Relaxed structures from a DFT study of the gas-phase addition VOCl3 + SiH4 → V(SiH3)(OH)Cl3

They can include metastable forms and fragments. Learned potentials proposed many of the starting structures.

A free molecule (3 Cl, 4 H, 1 O, 1 Si and 1 V atoms, singlet), relaxed in ωB97X-D3(BJ):
10
pbc="F F F"
V -0.396 0.889 0.024
Cl 1.344 1.115 1.344
Cl -0.021 2.678 -1.129
Cl -1.179 -0.229 -1.717
O -1.667 0.635 1.144
H -2.582 0.942 1.183
Si 0.922 -1.233 -0.173
H 1.94 -0.8 -1.154
H 0.127 -2.383 -0.651
H 1.511 -1.614 1.128
